Relaxed structures from a DFT study of P at the Σ7 (321)[-111] symmetric tilt grain boundary in fcc Ir

They can include metastable forms and reference structures, such as a clean host or a free molecule. Learned potentials proposed many of the starting structures, and made any amorphous part.

A periodic cell (143 Ir and 1 P atoms), relaxed in r2SCAN with the first 24 atoms held:
144
Lattice="8.8796 -4.1531 0 2.2199 8.3061 0 0 0 25.2326" pbc="T T T"
Ir 6.044 -2.515 0.535
Ir 3.824 1.638 0.535
Ir 1.605 5.791 0.535
Ir 3.997 -0.877 0.887
Ir 1.778 3.276 0.887
Ir 8.437 3.276 0.887
Ir 1.645 0.376 1.403
Ir 8.305 0.376 1.403
Ir 6.084 4.529 1.403
Ir 8.294 -2.226 1.959
Ir 6.074 1.927 1.959
Ir 3.854 6.08 1.959
Ir 4.964 -2.226 23.273
Ir 2.744 1.927 23.273
Ir 9.404 1.927 23.273
Ir 4.974 0.376 23.83
Ir 2.755 4.529 23.83
Ir 9.414 4.529 23.83
Ir 7.328 -0.877 24.346
Ir 5.107 3.276 24.346
Ir 2.888 7.429 24.346
Ir 0.495 1.638 24.697
Ir 7.154 1.638 24.697
Ir 4.934 5.791 24.697
Ir 6.105 -0.741 2.47
Ir 3.888 3.414 2.469
Ir 10.546 3.414 2.47
Ir 3.872 0.733 2.976
Ir 1.653 4.887 2.973
Ir 8.313 4.884 2.975
Ir 1.656 2.229 3.48
Ir 8.312 2.217 3.476
Ir 6.094 6.372 3.475
Ir 1.665 -0.441 3.998
Ir 8.322 -0.445 3.994
Ir 6.104 3.712 3.995
Ir 8.322 -3.117 4.505
Ir 6.097 1.033 4.5
Ir 3.876 5.196 4.507
Ir 6.109 -1.642 5.046
Ir 3.901 2.523 5.047
Ir 10.542 2.513 5.04
Ir 1.66 3.994 5.547
Ir 8.327 3.99 5.55
Ir 3.885 -0.161 5.552
Ir 1.657 1.332 6.03
Ir 8.309 1.327 6.033
Ir 6.091 5.477 6.04
Ir 8.331 -1.332 6.585
Ir 6.111 2.822 6.574
Ir 3.877 6.979 6.582
Ir 6.099 0.157 7.063
Ir 3.871 4.325 7.07
Ir 10.527 4.298 7.06
Ir 6.098 -2.537 7.578
Ir 3.888 1.654 7.566
Ir 1.635 5.794 7.577
Ir 3.888 -1.04 8.107
Ir 1.665 3.117 8.099
Ir 8.328 3.11 8.137
Ir 1.682 0.456 8.595
Ir 8.316 0.465 8.617
Ir 6.094 4.597 8.614
Ir 8.315 -2.267 9.144
Ir 6.107 1.943 9.13
Ir 3.818 6.116 9.153
Ir 6.121 -0.735 9.637
Ir 3.884 3.435 9.634
P 2.167 7.846 9.907
Ir 3.916 0.762 10.125
Ir 1.622 4.886 10.131
Ir 8.281 4.886 10.122
Ir 8.298 2.203 10.657
Ir 1.696 2.269 10.669
Ir 6.133 6.384 10.667
Ir 8.342 -0.386 11.227
Ir 6.117 3.785 11.213
Ir 1.839 -0.314 11.255
Ir 8.202 -3.223 11.72
Ir 5.988 0.868 11.744
Ir 3.752 5.045 11.723
Ir 10.596 2.556 11.982
Ir 6.154 -1.646 12.078
Ir 3.947 2.528 12.078
Ir 7.278 2.52 13.149
Ir 9.517 -1.622 13.158
Ir 5.07 6.654 13.177
Ir 2.688 0.889 13.534
Ir 9.351 0.916 13.496
Ir 7.11 5.028 13.517
Ir 5.025 -0.379 14.025
Ir 2.801 3.771 14.028
Ir 9.471 3.766 13.994
Ir 2.794 6.381 14.547
Ir 7.25 -1.929 14.565
Ir 5.024 2.222 14.571
Ir 0.558 0.744 15.083
Ir 7.223 0.741 15.082
Ir 4.994 4.884 15.1
Ir 2.786 -0.737 15.601
Ir 9.442 -0.727 15.591
Ir 7.226 3.416 15.596
Ir 5.01 -2.22 16.091
Ir 2.784 1.936 16.102
Ir 9.448 1.935 16.087
Ir 4.999 0.442 16.616
Ir 2.775 4.599 16.615
Ir 9.437 4.596 16.607
Ir 7.221 -1.039 17.119
Ir 5.002 3.11 17.125
Ir 2.781 7.266 17.112
Ir 0.552 1.638 17.657
Ir 7.212 1.635 17.659
Ir 4.991 5.788 17.662
Ir 2.773 0.157 18.167
Ir 9.431 0.16 18.168
Ir 7.214 4.31 18.167
Ir 9.446 2.825 18.647
Ir 5.006 -1.33 18.652
Ir 2.787 2.826 18.653
Ir 7.209 -2.826 19.195
Ir 4.989 1.326 19.199
Ir 2.768 5.482 19.198
Ir 0.56 -0.159 19.678
Ir 7.22 -0.161 19.684
Ir 5 3.992 19.684
Ir 9.442 -1.638 20.187
Ir 7.223 2.514 20.189
Ir 5.002 6.668 20.19
Ir 2.774 1.038 20.727
Ir 9.434 1.038 20.727
Ir 7.214 5.19 20.727
Ir 4.998 -0.445 21.235
Ir 2.779 3.709 21.235
Ir 9.439 3.709 21.233
Ir 7.206 -1.936 21.759
Ir 4.987 2.217 21.761
Ir 2.767 6.371 21.76
Ir 0.547 0.733 22.256
Ir 7.207 0.733 22.257
Ir 4.988 4.886 22.257
Ir 2.779 -0.741 22.76
Ir 9.438 -0.742 22.76
Ir 7.219 3.411 22.759

A periodic cell (143 Ir and 1 P atoms), relaxed in r2SCAN with the first 24 atoms held:
144
Lattice="8.8796 -4.1531 0 2.2199 8.3061 0 0 0 25.2326" pbc="T T T"
Ir 6.044 -2.515 0.535
Ir 3.824 1.638 0.535
Ir 1.605 5.791 0.535
Ir 3.997 -0.877 0.887
Ir 1.778 3.276 0.887
Ir 8.437 3.276 0.887
Ir 1.645 0.376 1.403
Ir 8.305 0.376 1.403
Ir 6.084 4.529 1.403
Ir 8.294 -2.226 1.959
Ir 6.074 1.927 1.959
Ir 3.854 6.08 1.959
Ir 4.964 -2.226 23.273
Ir 2.744 1.927 23.273
Ir 9.404 1.927 23.273
Ir 4.974 0.376 23.83
Ir 2.755 4.529 23.83
Ir 9.414 4.529 23.83
Ir 7.328 -0.877 24.346
Ir 5.107 3.276 24.346
Ir 2.888 7.429 24.346
Ir 0.495 1.638 24.697
Ir 7.154 1.638 24.697
Ir 4.934 5.791 24.697
Ir 6.102 -0.746 2.476
Ir 3.883 3.409 2.476
Ir 10.542 3.409 2.476
Ir 3.87 0.728 2.977
Ir 1.65 4.882 2.978
Ir 8.313 4.883 2.979
Ir 1.647 2.21 3.477
Ir 8.306 2.212 3.473
Ir 6.087 6.367 3.477
Ir 1.656 -0.447 4.001
Ir 8.317 -0.449 3.996
Ir 6.096 3.706 4
Ir 8.311 -3.128 4.525
Ir 6.088 1.031 4.507
Ir 3.869 5.185 4.509
Ir 6.094 -1.644 5.049
Ir 3.873 2.507 5.046
Ir 10.534 2.503 5.043
Ir 8.31 3.983 5.547
Ir 3.867 -0.165 5.556
Ir 1.652 3.983 5.552
Ir 8.297 1.32 6.036
Ir 6.078 5.473 6.042
Ir 1.641 1.33 6.051
Ir 8.312 -1.339 6.575
Ir 6.093 2.816 6.58
Ir 3.869 6.966 6.585
Ir 6.078 0.148 7.069
Ir 3.859 4.304 7.072
Ir 10.521 4.295 7.077
Ir 6.077 -2.533 7.578
Ir 3.868 1.632 7.587
Ir 1.633 5.773 7.587
Ir 3.858 -1.054 8.112
Ir 1.648 3.109 8.13
Ir 8.299 3.097 8.121
Ir 1.634 0.422 8.629
Ir 8.29 0.428 8.599
Ir 6.076 4.58 8.629
Ir 8.307 -2.248 9.139
Ir 6.086 1.921 9.145
Ir 3.843 6.066 9.147
Ir 6.081 -0.754 9.645
Ir 10.492 3.384 9.648
Ir 3.857 3.412 9.653
Ir 3.859 0.734 10.145
Ir 1.606 4.878 10.17
Ir 8.304 4.855 10.151
Ir 1.671 2.191 10.67
Ir 8.297 2.182 10.68
Ir 6.101 6.364 10.659
Ir 1.668 -0.455 11.221
Ir 8.293 -0.439 11.159
Ir 6.099 3.777 11.238
Ir 8.196 -3.253 11.703
Ir 5.974 0.871 11.741
Ir 3.756 5.051 11.745
Ir 6.134 -1.651 12.082
Ir 3.933 2.514 12.077
P 2.115 7.074 12.461
Ir 9.609 1.151 12.917
Ir 9.52 -1.553 13.13
Ir 7.337 2.513 13.143
Ir 5.126 6.676 13.17
Ir 2.692 0.901 13.53
Ir 7.118 5.014 13.524
Ir 5.052 -0.356 14.031
Ir 2.818 3.781 14.039
Ir 9.483 3.79 14.016
Ir 7.292 -1.884 14.553
Ir 5.053 2.25 14.552
Ir 2.865 6.401 14.572
Ir 0.584 0.794 15.092
Ir 7.265 0.765 15.084
Ir 5.021 4.907 15.11
Ir 2.829 -0.712 15.608
Ir 9.457 -0.693 15.566
Ir 7.25 3.41 15.6
Ir 5.037 -2.207 16.088
Ir 9.481 1.939 16.09
Ir 2.811 1.954 16.085
Ir 5.034 0.463 16.612
Ir 2.786 4.594 16.625
Ir 9.46 4.621 16.604
Ir 7.246 -1.014 17.109
Ir 5.019 3.122 17.124
Ir 2.805 7.287 17.116
Ir 7.239 1.649 17.658
Ir 0.575 1.662 17.654
Ir 5.011 5.8 17.663
Ir 2.81 0.173 18.162
Ir 9.451 0.175 18.167
Ir 7.234 4.323 18.166
Ir 9.466 2.839 18.637
Ir 5.024 -1.318 18.652
Ir 2.802 2.831 18.658
Ir 7.224 -2.814 19.191
Ir 5.01 1.337 19.205
Ir 2.786 5.495 19.195
Ir 7.235 -0.154 19.682
Ir 0.579 -0.139 19.666
Ir 5.014 4.002 19.684
Ir 9.454 -1.629 20.191
Ir 7.234 2.522 20.188
Ir 5.014 6.679 20.19
Ir 2.785 1.046 20.725
Ir 9.447 1.047 20.727
Ir 7.226 5.199 20.724
Ir 5.007 -0.439 21.237
Ir 2.788 3.718 21.235
Ir 9.448 3.712 21.224
Ir 7.214 -1.933 21.759
Ir 4.996 2.223 21.762
Ir 2.775 6.379 21.759
Ir 0.554 0.736 22.254
Ir 7.215 0.737 22.255
Ir 4.994 4.892 22.255
Ir 2.783 -0.737 22.762
Ir 9.443 -0.739 22.758
Ir 7.226 3.416 22.758

A slab (143 Ir and 1 P atoms), relaxed in r2SCAN with the first 24 atoms held:
144
Lattice="8.8796 -4.1531 0 2.2199 8.3061 0 0 0 37.08" pbc="T T F"
Ir 4.966 -2.221 16.586
Ir 2.746 1.932 16.586
Ir 9.406 1.932 16.586
Ir 4.966 0.387 17.135
Ir 2.747 4.539 17.135
Ir 9.406 4.539 17.135
Ir 7.329 -0.869 17.655
Ir 5.109 3.284 17.655
Ir 2.889 7.437 17.655
Ir 0.492 1.646 18.005
Ir 7.152 1.646 18.005
Ir 4.932 5.799 18.005
Ir 6.042 -2.507 19.076
Ir 3.822 1.646 19.076
Ir 1.602 5.799 19.076
Ir 3.999 -0.869 19.426
Ir 1.779 3.284 19.426
Ir 8.438 3.284 19.426
Ir 1.636 0.387 19.946
Ir 8.297 0.386 19.946
Ir 6.076 4.539 19.946
Ir 8.296 -2.221 20.495
Ir 6.076 1.932 20.495
Ir 3.856 6.085 20.495
Ir 9.525 -1.605 6.496
Ir 7.305 2.548 6.496
Ir 5.086 6.701 6.496
Ir 2.789 1.036 6.933
Ir 9.449 1.036 6.933
Ir 7.229 5.189 6.933
Ir 4.989 -0.463 7.404
Ir 2.769 3.69 7.404
Ir 9.429 3.69 7.404
Ir 7.229 -1.944 7.844
Ir 5.009 2.209 7.844
Ir 2.789 6.363 7.844
Ir 0.527 0.702 8.301
Ir 7.187 0.702 8.302
Ir 4.967 4.855 8.301
Ir 2.757 -0.736 8.905
Ir 9.417 -0.736 8.905
Ir 7.197 3.417 8.905
Ir 5.003 -2.207 9.433
Ir 2.783 1.946 9.433
Ir 9.443 1.946 9.433
Ir 5.009 0.461 9.932
Ir 2.789 4.614 9.932
Ir 9.449 4.614 9.932
Ir 7.226 -1.017 10.424
Ir 5.006 3.137 10.425
Ir 2.786 7.29 10.424
Ir 0.546 1.647 10.956
Ir 7.206 1.647 10.956
Ir 4.986 5.8 10.956
Ir 2.766 0.162 11.446
Ir 9.426 0.162 11.446
Ir 7.206 4.315 11.446
Ir 4.996 -1.328 11.952
Ir 2.776 2.825 11.952
Ir 9.436 2.825 11.952
Ir 7.205 -2.829 12.494
Ir 4.985 1.325 12.493
Ir 2.765 5.478 12.493
Ir 0.56 -0.159 12.984
Ir 7.219 -0.159 12.984
Ir 4.999 3.995 12.984
Ir 9.44 -1.636 13.499
Ir 7.22 2.517 13.499
Ir 5 6.67 13.499
Ir 2.777 1.043 14.031
Ir 9.437 1.043 14.031
Ir 7.217 5.196 14.031
Ir 4.998 -0.442 14.543
Ir 2.778 3.711 14.542
Ir 9.438 3.711 14.543
Ir 7.205 -1.934 15.062
Ir 4.985 2.219 15.061
Ir 2.765 6.372 15.062
Ir 0.547 0.732 15.56
Ir 7.207 0.732 15.559
Ir 4.987 4.885 15.56
Ir 2.777 -0.742 16.059
Ir 9.437 -0.742 16.059
Ir 7.217 3.411 16.059
Ir 6.106 -0.74 21.023
Ir 3.886 3.412 21.021
Ir 10.547 3.41 21.02
Ir 3.877 0.733 21.522
Ir 1.657 4.886 21.521
Ir 8.317 4.888 21.52
Ir 1.657 2.221 22.018
Ir 8.315 2.221 22.019
Ir 6.093 6.374 22.018
Ir 1.67 -0.436 22.542
Ir 8.329 -0.439 22.535
Ir 6.108 3.712 22.536
Ir 8.323 -3.11 23.049
Ir 6.107 1.046 23.049
Ir 3.884 5.198 23.051
Ir 6.107 -1.633 23.579
Ir 3.889 2.519 23.579
Ir 10.546 2.516 23.584
Ir 3.888 -0.156 24.097
Ir 1.669 3.996 24.098
Ir 8.322 3.994 24.095
Ir 1.657 1.33 24.596
Ir 8.317 1.326 24.588
Ir 6.091 5.478 24.587
Ir 8.324 -1.326 25.137
Ir 6.105 2.83 25.125
Ir 3.885 6.98 25.127
Ir 6.1 0.158 25.629
Ir 3.874 4.316 25.638
Ir 10.536 4.328 25.596
Ir 6.096 -2.51 26.119
Ir 3.891 1.651 26.13
Ir 1.658 5.805 26.124
Ir 3.894 -1.019 26.658
Ir 1.675 3.121 26.651
Ir 8.343 3.142 26.663
Ir 8.349 0.464 27.143
Ir 1.675 0.456 27.152
Ir 6.121 4.619 27.157
Ir 6.11 1.942 27.638
Ir 3.884 6.1 27.645
Ir 8.332 -2.233 27.651
Ir 6.089 -0.737 28.165
Ir 3.856 3.416 28.175
Ir 10.517 3.406 28.209
Ir 3.877 0.722 28.754
Ir 1.639 4.884 28.785
Ir 8.294 4.862 28.775
Ir 1.68 2.203 29.248
Ir 8.29 2.192 29.208
Ir 6.116 6.377 29.26
Ir 1.676 -0.472 29.678
Ir 8.316 -0.458 29.67
Ir 6.11 3.676 29.68
Ir 8.336 -3.049 30.144
Ir 3.945 5.168 30.145
Ir 6.1 1.029 30.152
P 1.981 6.64 30.415
Ir 6.183 -1.583 30.583
Ir 3.97 2.548 30.588

A slab (144 Ir and 1 P atoms), relaxed in r2SCAN with the first 24 atoms held:
145
Lattice="8.8796 -4.1531 0 2.2199 8.3061 0 0 0 37.08" pbc="T T F"
Ir 4.966 -2.221 16.586
Ir 2.746 1.932 16.586
Ir 9.406 1.932 16.586
Ir 4.966 0.387 17.135
Ir 2.747 4.539 17.135
Ir 9.406 4.539 17.135
Ir 7.329 -0.869 17.655
Ir 5.109 3.284 17.655
Ir 2.889 7.437 17.655
Ir 0.492 1.646 18.005
Ir 7.152 1.646 18.005
Ir 4.932 5.799 18.005
Ir 6.042 -2.507 19.076
Ir 3.822 1.646 19.076
Ir 1.602 5.799 19.076
Ir 3.999 -0.869 19.426
Ir 1.779 3.284 19.426
Ir 8.438 3.284 19.426
Ir 1.636 0.387 19.946
Ir 8.297 0.386 19.946
Ir 6.076 4.539 19.946
Ir 8.296 -2.221 20.495
Ir 6.076 1.932 20.495
Ir 3.856 6.085 20.495
P 3.285 5.361 5.815
Ir 5.04 6.686 6.45
Ir 9.499 -1.637 6.493
Ir 7.289 2.561 6.493
Ir 2.797 1.04 6.938
Ir 9.419 1.034 6.892
Ir 7.241 5.196 6.938
Ir 2.801 3.677 7.291
Ir 5.005 -0.475 7.403
Ir 9.404 3.722 7.403
Ir 7.222 -1.929 7.826
Ir 2.75 6.398 7.836
Ir 5.011 2.197 7.852
Ir 0.533 0.718 8.33
Ir 7.22 0.711 8.304
Ir 4.996 4.855 8.36
Ir 2.761 -0.738 8.893
Ir 9.427 -0.733 8.906
Ir 7.198 3.414 8.909
Ir 4.996 -2.202 9.432
Ir 2.786 1.935 9.435
Ir 9.448 1.944 9.419
Ir 5.012 0.454 9.928
Ir 2.785 4.606 9.928
Ir 9.455 4.618 9.934
Ir 7.226 -1.019 10.426
Ir 5.003 3.127 10.421
Ir 2.788 7.293 10.441
Ir 0.548 1.648 10.959
Ir 7.205 1.647 10.959
Ir 4.982 5.798 10.953
Ir 9.426 0.165 11.441
Ir 7.206 4.315 11.448
Ir 2.766 0.153 11.462
Ir 2.778 2.822 11.945
Ir 9.436 2.827 11.948
Ir 5.001 -1.328 11.951
Ir 7.205 -2.828 12.496
Ir 4.984 1.323 12.497
Ir 2.766 5.477 12.491
Ir 0.559 -0.152 12.994
Ir 7.219 -0.157 12.986
Ir 5 3.993 12.984
Ir 9.441 -1.632 13.499
Ir 7.22 2.518 13.502
Ir 5.001 6.673 13.494
Ir 2.779 1.044 14.033
Ir 9.437 1.043 14.028
Ir 7.215 5.196 14.032
Ir 4.999 -0.444 14.545
Ir 2.779 3.712 14.543
Ir 9.436 3.711 14.542
Ir 7.206 -1.933 15.063
Ir 4.985 2.221 15.064
Ir 2.765 6.37 15.059
Ir 0.547 0.731 15.559
Ir 7.208 0.732 15.559
Ir 4.987 4.888 15.558
Ir 2.777 -0.742 16.063
Ir 9.437 -0.741 16.06
Ir 7.216 3.412 16.06
Ir 6.107 -0.742 21.022
Ir 3.887 3.411 21.022
Ir 10.546 3.411 21.021
Ir 3.877 0.732 21.521
Ir 1.657 4.885 21.521
Ir 8.317 4.885 21.521
Ir 1.655 2.219 22.019
Ir 8.315 2.219 22.019
Ir 6.095 6.373 22.019
Ir 1.668 -0.442 22.538
Ir 8.328 -0.442 22.538
Ir 6.108 3.711 22.538
Ir 8.327 -3.11 23.049
Ir 6.107 1.043 23.049
Ir 3.887 5.196 23.049
Ir 6.11 -1.636 23.581
Ir 3.89 2.517 23.581
Ir 10.55 2.517 23.581
Ir 3.89 -0.158 24.097
Ir 1.67 3.995 24.097
Ir 8.329 3.995 24.097
Ir 1.655 1.324 24.587
Ir 8.314 1.325 24.587
Ir 6.095 5.478 24.587
Ir 8.326 -1.328 25.129
Ir 6.106 2.825 25.129
Ir 3.886 6.978 25.129
Ir 6.096 0.162 25.635
Ir 3.876 4.315 25.635
Ir 10.536 4.315 25.635
Ir 6.096 -2.506 26.125
Ir 3.876 1.647 26.125
Ir 1.656 5.8 26.125
Ir 3.896 -1.016 26.656
Ir 1.676 3.137 26.656
Ir 8.336 3.137 26.656
Ir 1.679 0.461 27.148
Ir 8.339 0.461 27.148
Ir 6.119 4.614 27.148
Ir 8.333 -2.207 27.647
Ir 6.113 1.946 27.647
Ir 3.893 6.099 27.647
Ir 6.087 -0.736 28.176
Ir 3.867 3.417 28.176
Ir 10.527 3.417 28.175
Ir 3.857 0.702 28.78
Ir 1.637 4.855 28.779
Ir 8.297 4.855 28.779
Ir 1.679 2.21 29.237
Ir 8.339 2.21 29.237
Ir 6.119 6.363 29.237
Ir 1.66 -0.463 29.676
Ir 8.319 -0.463 29.676
Ir 6.099 3.69 29.676
Ir 8.339 -3.117 30.148
Ir 6.119 1.036 30.148
Ir 3.899 5.189 30.148
Ir 6.196 -1.605 30.585
Ir 3.976 2.548 30.585
Ir 10.636 2.548 30.585

A slab (144 Ir and 1 P atoms), relaxed in r2SCAN with the first 24 atoms held:
145
Lattice="8.8796 -4.1531 0 2.2199 8.3061 0 0 0 37.08" pbc="T T F"
Ir 4.966 -2.221 16.586
Ir 2.746 1.932 16.586
Ir 9.406 1.932 16.586
Ir 4.966 0.387 17.135
Ir 2.747 4.539 17.135
Ir 9.406 4.539 17.135
Ir 7.329 -0.869 17.655
Ir 5.109 3.284 17.655
Ir 2.889 7.437 17.655
Ir 0.492 1.646 18.005
Ir 7.152 1.646 18.005
Ir 4.932 5.799 18.005
Ir 6.042 -2.507 19.076
Ir 3.822 1.646 19.076
Ir 1.602 5.799 19.076
Ir 3.999 -0.869 19.426
Ir 1.779 3.284 19.426
Ir 8.438 3.284 19.426
Ir 1.636 0.387 19.946
Ir 8.297 0.386 19.946
Ir 6.076 4.539 19.946
Ir 8.296 -2.221 20.495
Ir 6.076 1.932 20.495
Ir 3.856 6.085 20.495
Ir 9.525 -1.605 6.495
Ir 7.305 2.549 6.495
Ir 5.085 6.702 6.495
Ir 2.788 1.036 6.932
Ir 9.448 1.036 6.932
Ir 7.228 5.19 6.932
Ir 4.989 -0.462 7.403
Ir 2.769 3.691 7.403
Ir 9.428 3.691 7.403
Ir 7.228 -1.943 7.843
Ir 5.008 2.21 7.843
Ir 2.788 6.363 7.843
Ir 0.526 0.702 8.3
Ir 7.186 0.702 8.3
Ir 4.966 4.855 8.3
Ir 2.757 -0.736 8.905
Ir 9.416 -0.736 8.905
Ir 7.196 3.417 8.905
Ir 5.002 -2.206 9.433
Ir 2.783 1.947 9.433
Ir 9.442 1.947 9.433
Ir 5.009 0.461 9.932
Ir 2.789 4.614 9.932
Ir 9.448 4.615 9.932
Ir 7.226 -1.016 10.424
Ir 5.006 3.137 10.424
Ir 2.786 7.29 10.424
Ir 0.546 1.647 10.956
Ir 7.205 1.647 10.956
Ir 4.985 5.8 10.956
Ir 2.766 0.162 11.445
Ir 9.426 0.163 11.445
Ir 7.206 4.316 11.445
Ir 4.995 -1.328 11.951
Ir 2.776 2.825 11.951
Ir 9.435 2.825 11.951
Ir 7.204 -2.828 12.493
Ir 4.984 1.325 12.493
Ir 2.764 5.478 12.493
Ir 0.559 -0.158 12.984
Ir 7.219 -0.158 12.984
Ir 4.999 3.995 12.984
Ir 9.439 -1.636 13.499
Ir 7.219 2.517 13.499
Ir 5 6.67 13.499
Ir 2.777 1.043 14.031
Ir 9.436 1.043 14.031
Ir 7.216 5.196 14.031
Ir 4.998 -0.442 14.542
Ir 2.778 3.711 14.542
Ir 9.438 3.711 14.542
Ir 7.205 -1.933 15.061
Ir 4.985 2.22 15.062
Ir 2.765 6.373 15.062
Ir 0.547 0.732 15.559
Ir 7.207 0.732 15.559
Ir 4.987 4.885 15.559
Ir 2.777 -0.742 16.059
Ir 9.437 -0.742 16.059
Ir 7.216 3.411 16.059
Ir 6.107 -0.742 21.021
Ir 3.886 3.412 21.022
Ir 10.547 3.412 21.021
Ir 3.877 0.733 21.521
Ir 1.657 4.886 21.522
Ir 8.317 4.886 21.521
Ir 1.654 2.22 22.018
Ir 8.315 2.22 22.02
Ir 6.095 6.373 22.016
Ir 1.669 -0.441 22.537
Ir 8.327 -0.44 22.542
Ir 6.107 3.712 22.539
Ir 8.326 -3.11 23.049
Ir 3.886 5.198 23.05
Ir 6.106 1.041 23.051
Ir 6.108 -1.636 23.581
Ir 3.889 2.517 23.581
Ir 10.552 2.521 23.585
Ir 3.89 -0.157 24.096
Ir 1.669 3.994 24.097
Ir 8.328 3.998 24.098
Ir 1.654 1.326 24.588
Ir 8.317 1.325 24.587
Ir 6.095 5.481 24.588
Ir 8.325 -1.329 25.131
Ir 6.104 2.828 25.125
Ir 3.891 6.98 25.128
Ir 6.097 0.167 25.633
Ir 3.877 4.313 25.631
Ir 10.54 4.313 25.63
Ir 6.096 -2.507 26.128
Ir 3.877 1.648 26.125
Ir 1.657 5.796 26.128
Ir 8.333 3.12 26.636
Ir 3.895 -1.013 26.66
Ir 1.67 3.134 26.659
Ir 1.68 0.466 27.153
Ir 8.329 0.45 27.169
Ir 6.118 4.616 27.15
Ir 3.892 6.098 27.636
Ir 8.32 -2.206 27.654
Ir 6.129 1.932 27.666
Ir 6.083 -0.732 28.174
Ir 3.871 3.413 28.166
Ir 10.526 3.421 28.168
Ir 3.863 0.706 28.767
Ir 1.644 4.862 28.768
Ir 8.307 4.865 28.75
Ir 8.354 2.237 29.209
Ir 6.122 6.373 29.24
Ir 1.669 2.216 29.251
Ir 1.668 -0.47 29.675
Ir 6.1 3.711 29.672
Ir 8.383 -0.462 29.766
Ir 8.348 -3.152 30.142
Ir 3.9 5.2 30.14
Ir 6.086 1.125 30.235
Ir 6.133 -1.64 30.617
Ir 10.635 2.547 30.585
Ir 3.942 2.584 30.584
P 7.288 -0.05 31.767

A slab (143 Ir and 1 P atoms), relaxed in r2SCAN with the first 24 atoms held:
144
Lattice="8.8796 -4.1531 0 2.2199 8.3061 0 0 0 37.08" pbc="T T F"
Ir 4.966 -2.221 16.586
Ir 2.746 1.932 16.586
Ir 9.406 1.932 16.586
Ir 4.966 0.387 17.135
Ir 2.747 4.539 17.135
Ir 9.406 4.539 17.135
Ir 7.329 -0.869 17.655
Ir 5.109 3.284 17.655
Ir 2.889 7.437 17.655
Ir 0.492 1.646 18.005
Ir 7.152 1.646 18.005
Ir 4.932 5.799 18.005
Ir 6.042 -2.507 19.076
Ir 3.822 1.646 19.076
Ir 1.602 5.799 19.076
Ir 3.999 -0.869 19.426
Ir 1.779 3.284 19.426
Ir 8.438 3.284 19.426
Ir 1.636 0.387 19.946
Ir 8.297 0.386 19.946
Ir 6.076 4.539 19.946
Ir 8.296 -2.221 20.495
Ir 6.076 1.932 20.495
Ir 3.856 6.085 20.495
Ir 9.525 -1.605 6.496
Ir 7.305 2.548 6.496
Ir 5.085 6.701 6.496
Ir 2.788 1.036 6.933
Ir 9.448 1.036 6.933
Ir 7.228 5.189 6.933
Ir 4.989 -0.463 7.404
Ir 2.769 3.69 7.404
Ir 9.428 3.69 7.404
Ir 7.228 -1.944 7.844
Ir 5.009 2.209 7.844
Ir 2.789 6.362 7.844
Ir 0.526 0.702 8.301
Ir 7.186 0.702 8.301
Ir 4.966 4.855 8.301
Ir 2.757 -0.736 8.905
Ir 9.417 -0.736 8.905
Ir 7.197 3.417 8.905
Ir 5.003 -2.207 9.433
Ir 2.783 1.946 9.433
Ir 9.442 1.946 9.433
Ir 5.009 0.461 9.932
Ir 2.789 4.614 9.932
Ir 9.449 4.614 9.932
Ir 7.226 -1.017 10.424
Ir 5.006 3.137 10.425
Ir 2.786 7.289 10.424
Ir 0.546 1.647 10.956
Ir 7.205 1.647 10.956
Ir 4.986 5.8 10.956
Ir 2.766 0.162 11.446
Ir 9.426 0.162 11.446
Ir 7.206 4.315 11.446
Ir 4.996 -1.328 11.952
Ir 2.776 2.825 11.952
Ir 9.435 2.825 11.952
Ir 7.204 -2.829 12.493
Ir 4.984 1.324 12.493
Ir 2.764 5.478 12.493
Ir 0.56 -0.159 12.984
Ir 7.219 -0.159 12.984
Ir 5 3.994 12.984
Ir 9.439 -1.636 13.5
Ir 7.22 2.517 13.499
Ir 5 6.67 13.499
Ir 2.777 1.043 14.031
Ir 9.436 1.043 14.032
Ir 7.216 5.196 14.031
Ir 4.998 -0.442 14.543
Ir 2.778 3.711 14.542
Ir 9.438 3.711 14.542
Ir 7.205 -1.934 15.062
Ir 4.985 2.219 15.061
Ir 2.765 6.372 15.062
Ir 0.547 0.732 15.56
Ir 7.207 0.732 15.559
Ir 4.987 4.885 15.559
Ir 2.777 -0.742 16.06
Ir 9.437 -0.742 16.059
Ir 7.216 3.411 16.059
Ir 6.107 -0.74 21.023
Ir 3.887 3.411 21.02
Ir 10.547 3.412 21.019
Ir 3.873 0.733 21.522
Ir 1.655 4.886 21.52
Ir 8.316 4.888 21.52
Ir 1.653 2.22 22.017
Ir 8.314 2.222 22.02
Ir 6.094 6.374 22.015
Ir 1.667 -0.445 22.548
Ir 8.329 -0.44 22.538
Ir 6.107 3.717 22.539
Ir 6.107 1.043 23.047
Ir 3.884 5.197 23.047
Ir 8.321 -3.109 23.052
Ir 6.108 -1.633 23.58
Ir 3.892 2.521 23.58
Ir 10.543 2.518 23.574
Ir 3.89 -0.146 24.109
Ir 1.673 3.998 24.093
Ir 8.327 3.996 24.1
Ir 1.653 1.327 24.586
Ir 8.314 1.327 24.585
Ir 6.089 5.486 24.587
Ir 8.325 -1.331 25.127
Ir 6.104 2.829 25.123
Ir 3.884 6.983 25.125
Ir 6.098 0.164 25.634
Ir 3.877 4.324 25.636
Ir 10.533 4.31 25.628
Ir 6.094 -2.51 26.123
Ir 3.878 1.647 26.125
Ir 1.66 5.803 26.12
Ir 1.676 3.146 26.641
Ir 3.889 -1.016 26.656
Ir 8.342 3.133 26.659
Ir 8.32 0.445 27.138
Ir 1.681 0.466 27.14
Ir 6.111 4.62 27.162
Ir 8.334 -2.215 27.647
Ir 6.106 1.942 27.642
Ir 3.912 6.084 27.698
Ir 6.083 -0.734 28.176
Ir 3.874 3.425 28.152
Ir 10.542 3.395 28.204
Ir 1.656 4.847 28.73
Ir 3.862 0.721 28.825
Ir 8.302 4.854 28.784
Ir 1.663 2.196 29.207
Ir 8.31 2.208 29.227
Ir 6.13 6.361 29.186
Ir 1.655 -0.428 29.645
Ir 6.131 3.668 29.641
Ir 8.293 -0.456 29.688
Ir 6.122 1.043 30.137
Ir 8.324 -3.123 30.153
Ir 6.181 -1.616 30.59
Ir 3.921 2.711 30.629
Ir 1.869 6.625 30.634
P 2.626 4.511 30.824
